Relaxed structures from a DFT study of these cases:
- an O vacancy with added 2 Cl near the interface of amorphous HfO2 on amorphous In2O3
- an O vacancy near the interface of amorphous HfO2 on amorphous In2O3

They can include metastable forms and reference structures, such as a clean host or a free molecule. Learned potentials proposed many of the starting structures, and made any amorphous part.

A periodic cell (Cl2Hf40In52O157, charge +2), relaxed in r2SCAN:
251
Lattice="11 0 0 0 11 0 0 0 26.2338" pbc="T T T"
Hf 5.447 5.599 0.243
Hf 7.735 8.184 0.222
O 5.89 9.521 0.21
O 9.555 7.211 0.307
O 10.97 4.608 0.408
O 1.085 0.868 0.519
In 9.854 0.23 0.649
O 3.789 6.589 0.551
O 7.753 0.872 0.737
In 1.739 5.77 0.781
O 2.707 3.74 0.969
O 2.832 9.749 1.095
In 5.731 0.405 1.342
In 0.762 2.908 1.31
In 4.343 8.385 1.511
O 3.787 1.338 1.55
O 6.423 7.346 1.678
O 8.658 9.376 1.686
O 9.901 2.027 1.839
In 10.688 8.397 1.918
In 7.931 2.914 2.003
O 5.52 4.716 2.023
O 1.509 7.425 2.171
In 2.128 0.209 2.422
O 6.084 2.1 2.59
In 4.168 3.154 2.646
O 0.999 4.919 2.867
O 8.202 4.776 3.02
O 0.155 10.292 3.021
O 5.545 10.2 3.143
O 1.36 2.035 3.22
In 7.388 9.189 3.299
In 6.428 5.983 3.423
O 4.208 7.564 3.492
In 10.098 5.424 3.587
O 10.018 7.549 3.795
In 10.28 1.504 3.859
In 2.314 6.549 3.873
O 8.227 2.03 4.057
O 3.469 4.577 4.142
In 6.277 1.011 4.504
O 7.109 7.599 4.509
O 2.607 10.59 4.463
O 4.295 2.044 4.598
In 1.54 3.687 4.59
O 10.396 3.51 4.69
In 4.154 9.107 4.928
O 7.754 10.455 4.914
In 0.702 9.637 4.99
In 8.232 3.642 5.439
O 6.357 5.033 5.382
O 2.157 8.131 5.421
O 10.616 0.511 5.634
O 1.259 5.641 5.593
O 9.176 5.548 5.658
In 8.877 7.572 5.672
In 4.713 3.756 5.789
In 3.103 0.94 6.065
O 6.623 2.42 6.171
O 5.001 10.742 6.16
O 1.738 2.592 6.336
O 10.273 8.975 6.472
In 8.863 10.655 6.604
O 4.546 7.95 6.722
In 10.716 4.993 6.975
In 5.968 6.351 7.105
In 2.586 6.769 7.08
O 4.127 5.238 7.197
O 7.48 7.918 7.222
In 0.223 1.661 7.435
O 9.554 3.178 7.365
O 4.091 2.394 7.464
O 1.781 10.955 7.54
In 5.889 1.386 7.795
In 5.658 9.352 7.928
O 7.304 10.801 8.083
O 1.518 5.115 8.165
O 9.985 0.195 8.328
O 10.048 6.564 8.264
In 0.213 9.369 8.451
In 2.941 3.679 8.649
O 7.233 5.243 8.591
O 1.712 7.826 8.796
O 4.621 10.976 8.988
In 8.196 7.213 9.11
O 1.331 2.285 9.241
O 5.855 7.731 9.247
In 8.569 3.48 9.267
In 2.582 0.527 9.484
O 6.544 2.491 9.492
In 0.509 6.026 9.738
O 9.487 8.902 9.71
O 10.285 4.375 9.97
O 3.98 4.761 10.03
In 8.557 10.832 9.979
In 5.978 4.605 10.18
O 1.143 10.197 10.277
O 9.249 1.816 10.608
O 3.611 1.959 10.741
In 5.486 0.963 10.759
In 2.085 8.485 10.854
O 6.612 10.121 10.899
In 0.285 2.916 11.027
O 7.861 7.321 11.246
O 7.757 4.283 11.278
In 5.705 8.048 11.305
O 0.42 7.26 11.422
O 1.59 4.797 11.487
O 5.691 5.937 11.84
O 3.556 7.511 11.789
In 9.602 8.273 11.865
In 3.61 5.36 12.047
O 8.949 10.342 12.102
Cl 3.624 10.442 12.1
In 8.263 2.626 12.397
O 6.551 1.395 12.482
O 1.021 1.616 12.612
In 3.159 2.064 12.828
O 10.245 3.659 12.848
In 7.617 5.801 12.814
In 0.226 5.515 12.967
In 10.629 0.024 13.118
O 4.455 3.631 13.079
In 7.026 10.447 13.078
O 9.464 6.642 13.421
O 5.794 8.776 13.365
O 10.693 9.013 13.539
O 9.289 1.553 13.936
Cl 2.356 8.341 13.926
O 7.305 3.687 14.192
O 1.601 3.944 14.216
O 3.987 5.881 14.251
Hf 0.162 2.634 14.541
O 3.8 1.132 14.61
O 6.51 6.299 14.578
Hf 5.365 4.272 14.813
O 0.709 6.342 14.855
Hf 4.841 7.771 14.869
O 0.503 0.543 14.986
O 7.059 0.241 15.095
Hf 10.34 7.879 15.181
O 8.36 8.522 15.209
O 1.489 8.789 15.358
In 2.357 10.874 15.415
Hf 8.044 2.216 15.554
Hf 2.397 5.402 15.553
O 9.768 3.55 15.679
O 4.003 9.718 15.945
O 3.64 3.795 15.973
Hf 5.127 0.591 16.155
O 6.002 2.521 16.168
O 9.411 6.364 16.395
O 3.347 7.078 16.359
O 5.915 8.153 16.418
O 9.245 0.818 16.522
Hf 7.348 6.845 16.483
Hf 8.216 10.037 16.547
O 1.015 2.302 16.576
O 5.887 5.243 16.66
O 10.259 9.369 16.837
Hf 0.095 0.724 17.437
Hf 9.478 4.612 17.369
O 1.767 4.951 17.404
Hf 2.475 8.463 17.434
O 3.756 1.075 17.545
O 8.097 3.118 17.479
O 1.7 10.394 17.543
O 6.399 10.691 17.463
Hf 2.663 3.043 17.665
O 8.007 8.331 17.864
Hf 6.341 3.93 18.014
O 0.823 7.5 18.083
O 7.75 5.555 18.275
O 4.508 3.331 18.549
O 10.706 4.395 18.849
Hf 10.052 8.552 18.82
O 8.625 10.375 18.774
O 1.587 1.554 18.967
O 10.154 1.573 19.022
Hf 6.689 9.627 19.129
O 3.267 9.013 19.199
Hf 3.069 0.125 19.403
Hf 1.317 5.771 19.38
O 3.248 6.257 19.55
O 5.937 7.822 19.474
O 2.239 3.825 19.634
O 9.18 7.14 19.919
O 5.084 10.695 19.884
O 6.208 4.441 20.082
Hf 0.354 2.876 20.164
Hf 7.24 6.362 20.243
O 10.667 9.873 20.176
Hf 9.023 0.582 20.423
Hf 4.207 3.613 20.527
O 7.303 1.766 20.58
O 0.611 7.385 20.619
Hf 4.135 7.594 20.59
O 3.763 1.64 20.769
O 7.313 10.205 21.017
O 0.412 4.87 21.184
O 2.052 10.675 21.202
O 9.688 2.436 21.342
O 8.526 5.086 21.303
Hf 5.737 0.728 21.553
O 5.556 6.57 21.582
Hf 0.956 9.039 21.747
Hf 7.541 3.446 21.84
Hf 9.994 6.489 21.849
O 3.302 4.684 21.947
O 1.19 2.41 21.998
O 7.88 7.554 21.978
O 5.468 2.799 22.137
O 2.865 7.979 22.095
O 9.431 0.064 22.341
O 10.095 8.486 22.621
O 4.34 10.873 22.7
Hf 2.574 1.019 22.82
Hf 8.127 9.517 22.871
Hf 1.412 4.405 23.026
O 6.566 4.727 23.219
O 0.667 6.398 23.235
Hf 10.319 1.72 23.294
Hf 6.658 6.743 23.442
O 6.863 0.278 23.452
O 8.318 2.725 23.499
Hf 4.527 4.387 23.603
O 6.238 8.779 23.621
O 0.906 0.52 23.807
O 3.073 2.802 23.787
O 1.222 8.965 23.844
O 9.187 6.265 23.895
O 10.849 3.593 24.007
O 4.726 6.385 24.137
Hf 2.699 7.269 24.104
O 2.616 5.205 24.439
Hf 5.099 10.261 24.531
Hf 10.519 7.846 24.715
O 3.217 0.428 24.84
O 8.631 8.988 24.786
O 3.579 8.914 24.92
O 9.421 1.036 24.997
Hf 7.504 1.734 25.092
In 9.438 4.686 25.267
O 5.544 1.138 25.515
O 5.005 3.896 25.518
O 6.977 6.534 25.5
Hf 1.827 10.118 25.533
O 1.294 7.292 25.633
In 3.581 2.27 25.851
O 7.923 3.522 26.134
O 10.927 9.506 26.228

A periodic cell (Cl2Hf40In52O157, charge +2), relaxed in r2SCAN:
251
Lattice="11 0 0 0 11 0 0 0 26.2338" pbc="T T T"
O 10.921 9.518 0.014
Hf 5.4 5.561 0.178
Hf 7.732 8.21 0.223
O 5.859 9.545 0.235
O 9.533 7.226 0.32
O 1.086 0.874 0.522
O 10.909 4.627 0.477
In 9.812 0.227 0.627
O 3.774 6.584 0.562
O 7.718 0.904 0.739
In 1.711 5.78 0.791
O 2.688 3.753 0.962
O 2.825 9.755 1.102
In 0.756 2.9 1.292
In 5.708 0.422 1.35
In 4.341 8.386 1.47
O 3.774 1.361 1.557
O 8.674 9.441 1.674
O 9.906 2.018 1.82
O 6.481 7.473 1.769
In 10.684 8.438 1.93
In 7.932 2.902 1.973
O 5.511 4.757 1.996
O 1.487 7.443 2.183
In 2.132 0.218 2.415
O 6.079 2.133 2.584
In 4.173 3.18 2.629
O 1.033 4.941 2.879
O 8.171 4.733 3.076
O 0.183 10.304 3.087
O 1.372 2.046 3.228
O 5.564 10.247 3.193
In 7.377 9.154 3.266
In 6.402 6.018 3.406
In 10.097 5.407 3.511
O 4.223 7.561 3.461
O 9.904 7.506 3.695
In 10.297 1.474 3.833
In 2.329 6.57 3.86
O 8.254 1.999 4.018
O 3.492 4.582 4.156
O 2.689 10.604 4.434
In 6.332 1.006 4.467
O 4.337 2.055 4.581
In 1.552 3.699 4.589
O 7.04 7.619 4.552
O 10.41 3.509 4.655
In 4.226 9.107 4.896
O 7.799 10.426 4.898
In 0.804 9.716 5.063
In 8.252 3.665 5.345
O 6.369 5.055 5.368
O 2.213 8.151 5.402
O 10.644 0.546 5.646
O 9.205 5.555 5.638
O 1.295 5.66 5.595
In 8.885 7.581 5.593
In 4.765 3.762 5.769
In 3.158 0.972 6.002
O 6.676 2.438 6.126
O 5.058 10.738 6.198
O 1.787 2.652 6.384
O 10.311 8.954 6.429
In 8.909 10.639 6.585
O 4.595 7.938 6.7
In 10.735 4.992 6.944
In 2.622 6.78 7.049
In 6.038 6.363 7.077
O 7.572 7.931 7.19
O 4.174 5.223 7.256
In 0.262 1.654 7.435
O 4.161 2.352 7.419
O 9.623 3.154 7.355
O 1.816 10.923 7.379
In 5.962 1.361 7.726
In 5.752 9.337 7.876
O 1.549 5.108 8.147
O 7.362 10.79 8.08
O 10.05 0.153 8.324
O 10.063 6.498 8.302
In 0.182 9.271 8.429
In 2.969 3.685 8.493
O 7.269 5.198 8.548
O 1.677 7.785 8.695
O 4.669 0.012 9.04
In 8.23 7.189 9.099
O 6.002 7.709 9.165
In 2.623 0.396 9.298
O 1.515 2.189 9.287
In 8.654 3.433 9.258
O 6.633 2.42 9.443
In 0.534 5.947 9.736
O 9.519 8.871 9.734
O 10.423 4.228 9.93
In 8.618 10.792 10
In 6.038 4.541 10.121
O 4.077 4.034 10.199
O 1.246 10.117 10.183
O 9.307 1.752 10.622
In 5.664 0.978 10.729
In 2.119 8.373 10.777
O 6.645 10.097 10.884
O 3.741 7.258 11.008
In 0.362 2.808 11.069
O 7.839 4.242 11.209
O 7.902 7.28 11.239
In 5.774 7.983 11.231
O 3.587 1.232 11.355
O 0.444 7.199 11.385
O 1.664 4.737 11.51
O 5.754 5.844 11.777
In 9.644 8.227 11.909
In 3.686 5.324 11.954
O 8.956 10.278 12.144
Cl 3.46 10.652 12.141
In 8.322 2.624 12.402
O 6.626 1.371 12.483
O 0.987 1.562 12.702
O 10.271 3.628 12.846
In 7.665 5.749 12.806
In 0.252 5.473 12.944
O 4.503 3.638 13.097
In 7.042 10.407 13.122
In 10.578 10.993 13.223
In 2.943 2.386 13.326
O 5.765 8.758 13.265
O 9.503 6.61 13.4
Cl 2.686 8.574 13.396
O 10.811 8.984 13.539
O 9.268 1.544 13.972
O 7.313 3.72 14.141
O 1.603 3.856 14.242
O 3.987 5.954 14.191
O 6.55 6.315 14.545
Hf 0.083 2.592 14.646
O 3.556 1.054 14.74
O 0.808 6.338 14.746
Hf 5.413 4.36 14.806
Hf 4.823 7.854 14.885
O 7.003 0.262 15.106
O 0.472 0.499 15.094
Hf 10.485 7.897 15.222
O 8.491 8.602 15.24
In 2.242 10.445 15.196
Hf 7.975 2.22 15.574
Hf 2.444 5.472 15.572
O 9.687 3.594 15.663
O 1.245 8.705 15.83
O 4.094 9.724 15.808
O 3.629 3.825 15.923
O 5.951 2.573 16.117
Hf 5.015 0.603 16.181
O 6.039 8.256 16.327
O 9.462 6.383 16.398
Hf 7.404 6.888 16.446
O 3.376 7.132 16.371
O 9.181 0.875 16.547
O 0.917 2.359 16.606
O 5.88 5.324 16.645
Hf 8.166 10.079 16.597
O 10.196 9.581 17.06
Hf 0.099 0.649 17.441
Hf 9.447 4.625 17.382
O 1.757 4.995 17.4
O 8.037 3.146 17.484
Hf 2.281 8.36 17.522
O 6.315 10.706 17.478
O 3.773 1.133 17.633
Hf 2.603 3.05 17.651
O 1.766 10.393 17.692
O 7.989 8.334 17.9
Hf 6.293 3.989 18.003
O 0.654 7.426 18.214
O 7.737 5.585 18.262
O 4.443 3.442 18.524
O 8.475 10.409 18.842
O 10.666 4.364 18.861
Hf 9.945 8.583 18.877
O 10.13 1.498 19.047
O 1.545 1.571 18.95
Hf 6.589 9.643 19.15
O 3.197 8.99 19.28
Hf 3.003 0.097 19.378
Hf 1.235 5.752 19.451
O 5.879 7.811 19.486
O 2.179 3.815 19.64
O 3.165 6.268 19.55
O 5.015 10.71 19.898
O 9.15 7.104 19.962
O 6.18 4.456 20.072
Hf 0.305 2.839 20.157
Hf 7.203 6.373 20.247
O 10.562 9.86 20.26
Hf 8.953 0.587 20.449
Hf 4.144 3.62 20.51
O 7.239 1.775 20.601
Hf 4.075 7.582 20.605
O 0.594 7.359 20.735
O 3.712 1.661 20.783
O 7.212 10.205 21.067
O 0.347 4.854 21.218
O 1.987 10.69 21.215
O 9.631 2.444 21.345
O 8.463 5.099 21.346
Hf 5.668 0.742 21.551
O 5.528 6.562 21.614
Hf 0.909 9.048 21.78
Hf 7.491 3.452 21.852
O 3.246 4.695 21.941
Hf 9.942 6.492 21.888
O 1.126 2.404 22.014
O 7.841 7.577 21.993
O 5.415 2.83 22.144
O 2.843 7.967 22.142
O 9.363 0.079 22.375
O 10.056 8.489 22.668
O 4.297 10.862 22.709
Hf 2.525 1.014 22.812
Hf 8.081 9.524 22.891
Hf 1.364 4.399 23.047
Hf 10.28 1.723 23.293
O 6.537 4.715 23.268
O 0.585 6.367 23.311
O 6.813 0.287 23.488
O 8.285 2.732 23.505
Hf 6.646 6.731 23.454
Hf 4.487 4.379 23.575
O 6.224 8.768 23.686
O 0.863 0.51 23.814
O 3.021 2.804 23.783
O 9.098 6.278 23.925
O 1.2 8.955 23.867
O 10.819 3.583 24.056
Hf 2.684 7.268 24.127
O 4.711 6.363 24.18
O 2.588 5.203 24.445
Hf 5.075 10.274 24.536
Hf 10.494 7.849 24.733
O 3.185 0.426 24.836
O 8.629 9.034 24.815
O 3.564 8.908 24.948
O 9.381 1.057 25.006
Hf 7.459 1.744 25.083
In 9.411 4.693 25.279
O 5.503 1.144 25.53
O 4.965 3.861 25.493
O 6.931 6.561 25.549
Hf 1.811 10.113 25.538
O 1.277 7.304 25.659
In 3.538 2.26 25.84
O 7.878 3.548 26.135

A periodic cell (Cl2Hf40In52O157, charge +3, net moment 1 μB), relaxed in r2SCAN:
251
Lattice="11 0 0 0 11 0 0 0 26.2338" pbc="T T T"
O 10.899 9.486 0.007
Hf 5.459 5.559 0.248
Hf 7.723 8.157 0.211
O 5.858 9.513 0.237
O 9.536 7.2 0.345
O 1.084 0.806 0.514
O 10.923 4.575 0.483
In 9.787 0.189 0.62
In 1.786 5.663 0.64
O 3.793 6.535 0.593
O 7.722 0.87 0.719
O 2.68 3.674 0.969
In 0.735 2.803 1.192
O 2.709 9.606 1.184
In 5.736 0.393 1.349
In 4.373 8.367 1.458
O 3.783 1.285 1.552
O 6.418 7.326 1.668
O 8.633 9.405 1.669
O 9.887 1.975 1.808
In 10.64 8.44 1.915
In 7.929 2.916 1.989
O 5.522 4.691 2.039
O 1.508 7.411 2.157
In 2.124 0.206 2.426
O 6.092 2.087 2.586
In 4.169 3.126 2.638
O 1.085 5.223 2.836
O 8.193 4.787 2.998
O 0.173 10.294 3.053
O 1.377 2.101 3.169
O 5.551 10.217 3.18
In 7.397 9.216 3.301
In 6.428 6 3.411
In 10.088 5.455 3.498
O 4.244 7.595 3.472
O 10.01 7.556 3.738
In 10.298 1.518 3.828
In 2.427 6.579 3.926
O 8.258 2.077 4.048
O 3.489 4.588 4.138
In 6.313 1.042 4.501
O 10.455 3.571 4.536
O 7.13 7.616 4.487
O 2.645 10.644 4.457
O 4.322 2.081 4.587
In 1.562 3.735 4.568
In 4.213 9.164 4.895
O 7.804 10.499 4.888
In 0.762 9.711 5.038
In 8.265 3.687 5.417
O 6.38 5.087 5.383
O 2.205 8.177 5.397
O 10.643 0.571 5.626
O 9.236 5.565 5.616
O 1.32 5.669 5.604
In 8.913 7.589 5.629
In 4.764 3.797 5.776
In 3.144 0.992 6.051
O 6.662 2.467 6.15
O 5.05 10.783 6.155
O 1.767 2.68 6.358
O 10.305 8.996 6.444
In 8.895 10.669 6.593
O 4.58 7.993 6.696
In 10.755 5.043 6.966
In 6.011 6.404 7.113
In 2.621 6.848 7.094
O 4.158 5.274 7.24
O 7.552 7.95 7.174
O 9.608 3.21 7.315
In 0.257 1.678 7.434
O 4.151 2.42 7.41
O 1.815 10.984 7.47
In 5.944 1.419 7.771
In 5.701 9.398 7.902
O 7.337 10.824 8.065
O 1.55 5.183 8.164
O 10.015 0.207 8.317
O 10.057 6.564 8.277
In 2.925 3.713 8.481
In 0.194 9.357 8.457
O 7.262 5.228 8.57
O 1.682 7.86 8.744
O 4.649 0.065 8.981
In 8.215 7.234 9.095
O 1.422 2.267 9.24
O 5.965 7.733 9.151
In 8.637 3.482 9.256
In 2.599 0.491 9.436
O 6.621 2.464 9.482
In 0.528 6.037 9.743
O 9.489 8.918 9.715
O 10.385 4.322 9.923
In 8.576 10.844 9.989
O 4.034 4.175 10.163
In 6.031 4.556 10.151
O 1.164 10.193 10.246
O 9.295 1.81 10.608
In 5.563 0.993 10.762
In 2.102 8.483 10.862
O 6.628 10.116 10.862
O 3.586 1.857 10.995
In 0.334 2.875 11.041
O 3.689 7.314 11.096
O 7.868 7.32 11.238
In 5.724 8.03 11.221
O 7.825 4.286 11.251
O 0.414 7.263 11.409
O 1.633 4.804 11.491
O 5.721 5.89 11.773
In 9.605 8.28 11.878
Cl 3.682 10.527 11.918
In 3.657 5.356 11.985
O 8.925 10.326 12.12
In 8.306 2.643 12.405
O 6.618 1.39 12.475
O 0.99 1.568 12.643
O 10.279 3.656 12.847
In 7.618 5.796 12.806
In 0.23 5.516 12.928
In 3.015 2.293 13.117
O 4.521 3.653 13.096
In 6.998 10.423 13.091
In 10.566 0.023 13.174
O 5.727 8.761 13.303
O 9.466 6.643 13.409
Cl 2.52 8.398 13.571
O 10.715 9.016 13.557
O 9.288 1.561 13.959
O 7.315 3.692 14.189
O 1.669 3.825 14.184
O 3.965 5.904 14.209
O 3.684 1 14.599
Hf 0.135 2.608 14.599
O 6.498 6.295 14.56
Hf 5.393 4.296 14.825
O 0.727 6.295 14.799
Hf 4.791 7.776 14.858
O 0.535 0.514 15.043
In 2.289 10.466 14.97
O 7.022 0.235 15.097
Hf 10.329 7.834 15.168
O 8.363 8.533 15.232
Hf 8 2.198 15.569
Hf 2.401 5.415 15.556
O 9.73 3.562 15.676
O 1.12 8.775 15.828
O 3.63 3.796 15.956
O 3.911 9.69 15.989
O 5.956 2.519 16.148
Hf 4.997 0.578 16.185
O 3.273 7.118 16.316
O 9.402 6.352 16.4
O 5.898 8.163 16.39
O 9.228 0.818 16.52
Hf 7.333 6.861 16.48
O 0.958 2.361 16.592
Hf 8.167 10.062 16.561
O 5.868 5.268 16.67
O 10.229 9.429 16.925
Hf 0.144 0.697 17.417
Hf 9.454 4.598 17.38
O 1.766 4.977 17.413
O 6.328 10.666 17.447
O 8.06 3.11 17.484
Hf 2.4 8.45 17.512
O 3.753 1.113 17.614
Hf 2.629 3.055 17.673
O 1.683 10.375 17.788
O 7.984 8.322 17.88
Hf 6.31 3.938 18.02
O 0.761 7.47 18.212
O 7.731 5.551 18.279
O 4.466 3.389 18.561
O 8.541 10.387 18.785
O 10.685 4.376 18.864
Hf 9.999 8.548 18.852
O 10.16 1.504 19.033
O 1.574 1.598 18.958
Hf 6.627 9.629 19.135
O 3.273 8.988 19.272
Hf 3.017 0.11 19.399
Hf 1.276 5.763 19.429
O 5.918 7.809 19.503
O 3.218 6.235 19.585
O 2.204 3.829 19.668
O 9.182 7.094 19.939
O 5.051 10.726 19.88
O 6.199 4.428 20.093
Hf 0.323 2.854 20.163
Hf 7.229 6.349 20.241
O 10.566 9.832 20.255
Hf 8.994 0.561 20.428
Hf 4.16 3.627 20.538
O 7.271 1.755 20.6
Hf 4.11 7.574 20.616
O 0.613 7.354 20.726
O 3.723 1.657 20.801
O 7.26 10.189 21.039
O 0.367 4.848 21.229
O 1.998 10.68 21.212
O 9.657 2.42 21.342
O 8.491 5.082 21.341
Hf 5.693 0.733 21.544
O 5.548 6.533 21.6
Hf 7.512 3.435 21.846
Hf 0.916 9.04 21.777
Hf 9.975 6.471 21.878
O 1.15 2.398 22.023
O 3.266 4.688 21.999
O 7.866 7.55 21.992
O 2.864 7.974 22.14
O 5.438 2.806 22.158
O 9.388 0.057 22.365
O 10.074 8.468 22.67
O 4.312 10.853 22.708
Hf 2.542 1 22.819
Hf 8.101 9.503 22.877
Hf 1.387 4.383 23.057
Hf 10.3 1.703 23.285
O 6.549 4.698 23.269
O 0.644 6.365 23.299
Hf 6.633 6.719 23.431
O 6.834 0.265 23.478
O 8.313 2.728 23.508
Hf 4.518 4.353 23.619
O 6.22 8.754 23.657
O 0.878 0.486 23.81
O 3.05 2.776 23.808
O 9.171 6.244 23.927
O 1.208 8.935 23.87
O 10.85 3.555 24.072
Hf 2.692 7.248 24.108
O 4.696 6.353 24.151
O 2.568 5.178 24.527
Hf 5.08 10.25 24.523
Hf 10.501 7.815 24.729
O 8.619 8.98 24.805
O 3.191 0.378 24.861
O 9.396 1.036 24.998
O 3.568 8.876 24.976
Hf 7.475 1.722 25.071
In 9.414 4.648 25.272
O 5.516 1.12 25.518
O 4.984 3.863 25.542
O 6.96 6.519 25.499
Hf 1.808 10.064 25.542
O 1.288 7.297 25.674
In 3.584 2.221 25.844
O 7.884 3.522 26.141

A periodic cell (Cl2Hf40In52O157, charge +3, net moment 1 μB), relaxed in r2SCAN:
251
Lattice="11 0 0 0 11 0 0 0 26.2338" pbc="T T T"
O 10.868 9.463 0.012
Hf 7.703 8.129 0.229
Hf 5.456 5.521 0.284
O 5.83 9.481 0.252
O 9.514 7.174 0.356
O 1.055 0.781 0.521
O 10.917 4.55 0.474
In 9.769 0.172 0.632
In 1.777 5.638 0.626
O 3.789 6.492 0.622
O 7.702 0.845 0.727
O 2.669 3.646 0.974
In 0.717 2.782 1.197
O 2.689 9.577 1.187
In 5.723 0.36 1.367
In 4.353 8.337 1.472
O 3.769 1.256 1.565
O 6.403 7.282 1.679
O 8.608 9.374 1.684
O 9.861 1.961 1.824
In 10.62 8.41 1.919
In 7.905 2.902 2.007
O 5.535 4.643 2.062
O 1.495 7.387 2.153
In 2.103 0.181 2.427
O 6.081 2.048 2.609
In 4.159 3.093 2.648
O 1.072 5.2 2.829
O 8.202 4.789 2.959
O 0.151 10.271 3.037
O 1.359 2.078 3.165
O 5.537 10.185 3.195
In 7.384 9.191 3.324
In 6.443 5.965 3.429
In 10.081 5.439 3.516
O 4.23 7.575 3.484
In 10.282 1.521 3.845
O 10.03 7.547 3.771
In 2.417 6.555 3.921
O 8.239 2.08 4.081
O 3.488 4.559 4.131
In 6.294 1.014 4.532
O 7.142 7.584 4.504
O 2.62 10.617 4.458
O 4.308 2.051 4.607
O 10.456 3.561 4.56
In 1.564 3.713 4.556
In 4.192 9.14 4.911
O 7.794 10.487 4.897
In 0.731 9.674 5.008
O 6.381 5.036 5.395
O 2.19 8.158 5.404
In 8.242 3.658 5.472
O 10.647 0.559 5.627
O 9.214 5.54 5.614
O 1.316 5.649 5.588
In 8.917 7.566 5.665
In 4.745 3.753 5.795
In 3.125 0.961 6.057
O 6.634 2.425 6.199
O 5.032 10.752 6.162
O 1.767 2.653 6.335
O 10.287 9.005 6.446
In 8.89 10.69 6.593
O 4.574 7.951 6.708
In 10.761 5.001 6.937
In 6 6.349 7.135
In 2.614 6.822 7.09
O 4.148 5.237 7.204
O 7.524 7.915 7.194
O 9.592 3.188 7.315
In 0.271 1.688 7.447
O 4.116 2.363 7.475
O 1.809 10.989 7.498
In 5.918 1.379 7.832
In 5.711 9.341 7.907
O 1.554 5.162 8.146
O 7.34 10.796 8.076
O 10.068 6.563 8.197
O 10.01 0.234 8.313
In 0.223 9.402 8.421
In 2.959 3.719 8.559
O 7.285 5.2 8.593
O 1.677 7.866 8.748
O 4.671 10.92 9.02
In 8.261 7.2 9.084
O 5.961 7.66 9.175
O 1.414 2.312 9.261
In 8.617 3.454 9.261
In 2.642 0.544 9.438
O 6.612 2.439 9.534
In 0.512 6.039 9.694
O 9.51 8.913 9.681
O 10.346 4.351 9.897
In 8.61 10.848 9.982
O 4.055 4.535 10.072
In 6.053 4.59 10.211
O 1.159 10.272 10.212
O 9.302 1.83 10.624
In 5.595 0.875 10.807
O 3.699 1.729 10.872
O 3.759 7.482 10.932
In 2.004 8.547 10.855
O 6.689 10.057 10.9
In 0.328 2.965 11.064
O 7.956 7.263 11.244
In 5.876 8.037 11.244
O 7.808 4.287 11.312
O 0.388 7.249 11.342
O 1.628 4.824 11.503
O 5.705 5.939 11.886
In 9.66 8.322 11.866
In 3.654 5.32 11.995
O 9.028 10.36 12.079
In 8.29 2.611 12.421
O 6.654 1.273 12.525
Cl 3.267 10.343 12.457
O 1.038 1.727 12.71
In 3.201 2.034 12.875
O 10.256 3.744 12.853
In 7.694 5.787 12.87
In 0.292 5.596 13.013
O 4.41 3.662 13.141
In 10.62 0.077 13.191
Cl 2.64 7.55 13.182
In 7.192 10.337 13.241
O 5.806 8.726 13.272
O 0.011 9.071 13.414
O 9.55 6.75 13.458
O 9.332 1.6 13.982
O 7.286 3.64 14.184
O 1.458 4.232 14.34
O 4.186 5.879 14.478
Hf 0.176 2.704 14.587
O 3.607 1.194 14.722
O 6.68 6.236 14.664
O 8.565 9.176 14.766
Hf 5.39 4.264 14.878
Hf 4.879 7.87 14.875
In 2.325 10.469 14.893
O 0.781 6.575 15.011
O 0.56 0.537 15.068
Hf 10.338 8.104 15.133
O 6.956 0.372 15.156
Hf 8.017 2.234 15.598
O 4.117 9.738 15.603
O 9.729 3.623 15.66
Hf 2.511 5.492 15.664
O 1.286 8.743 15.656
O 3.596 3.791 15.998
Hf 5.003 0.637 16.154
O 5.972 2.575 16.247
O 6.226 8.372 16.159
O 9.275 6.466 16.324
O 3.383 7.251 16.418
Hf 8.096 10.088 16.53
O 9.193 0.827 16.554
O 0.934 2.417 16.594
Hf 7.266 6.762 16.601
O 5.804 5.264 16.772
O 10.126 9.385 16.882
Hf 9.474 4.677 17.343
Hf 0.131 0.721 17.369
O 8.111 3.174 17.489
O 1.822 5.02 17.479
Hf 2.197 8.387 17.522
O 6.262 10.684 17.489
O 3.739 1.074 17.636
Hf 2.621 3.041 17.688
O 1.649 10.359 17.67
O 7.957 8.326 17.853
Hf 6.319 3.905 18.077
O 0.615 7.403 18.209
O 7.737 5.536 18.337
O 4.46 3.361 18.586
O 10.678 4.367 18.837
Hf 9.892 8.566 18.83
O 8.5 10.375 18.798
O 1.545 1.565 18.938
O 10.14 1.477 19.033
Hf 6.595 9.616 19.135
O 3.162 8.979 19.221
Hf 2.992 0.085 19.379
O 5.885 7.767 19.413
Hf 1.25 5.736 19.478
O 3.176 6.242 19.622
O 2.181 3.793 19.69
O 4.989 10.611 19.946
O 9.117 7.131 19.968
O 6.169 4.414 20.139
Hf 0.288 2.828 20.155
O 10.535 9.817 20.245
Hf 7.185 6.348 20.292
Hf 8.971 0.542 20.429
O 7.23 1.732 20.591
Hf 4.136 3.585 20.56
Hf 4.075 7.621 20.581
O 0.586 7.323 20.745
O 3.713 1.614 20.788
O 7.234 10.159 21.051
O 0.329 4.816 21.234
O 1.966 10.667 21.209
O 9.622 2.402 21.343
O 8.477 5.059 21.336
Hf 5.669 0.693 21.566
O 5.505 6.598 21.589
Hf 7.483 3.416 21.845
Hf 0.878 9.028 21.769
Hf 9.944 6.454 21.889
O 1.12 2.371 22.017
O 3.241 4.66 22.01
O 7.834 7.517 22.032
O 2.835 7.982 22.121
O 5.408 2.767 22.182
O 9.36 0.038 22.369
O 10.042 8.45 22.676
O 4.278 10.839 22.731
Hf 2.505 0.973 22.824
Hf 8.076 9.486 22.891
Hf 1.361 4.354 23.063
O 6.501 4.706 23.229
Hf 10.268 1.683 23.289
O 0.638 6.345 23.292
O 6.806 0.251 23.484
O 8.275 2.719 23.518
Hf 6.562 6.723 23.451
Hf 4.483 4.328 23.634
O 6.186 8.753 23.666
O 0.845 0.468 23.815
O 3.015 2.751 23.817
O 9.179 6.218 23.945
O 1.176 8.919 23.865
O 10.823 3.53 24.073
O 4.641 6.34 24.134
Hf 2.653 7.229 24.082
O 2.535 5.154 24.539
Hf 5.043 10.23 24.543
Hf 10.476 7.794 24.735
O 8.588 8.952 24.816
O 3.156 0.355 24.879
O 9.369 1.019 25.005
O 3.536 8.848 24.971
Hf 7.448 1.703 25.082
In 9.394 4.621 25.284
O 5.491 1.094 25.535
O 4.97 3.841 25.549
O 6.926 6.498 25.5
Hf 1.78 10.029 25.55
O 1.271 7.286 25.673
In 3.562 2.194 25.854
O 7.856 3.503 26.152
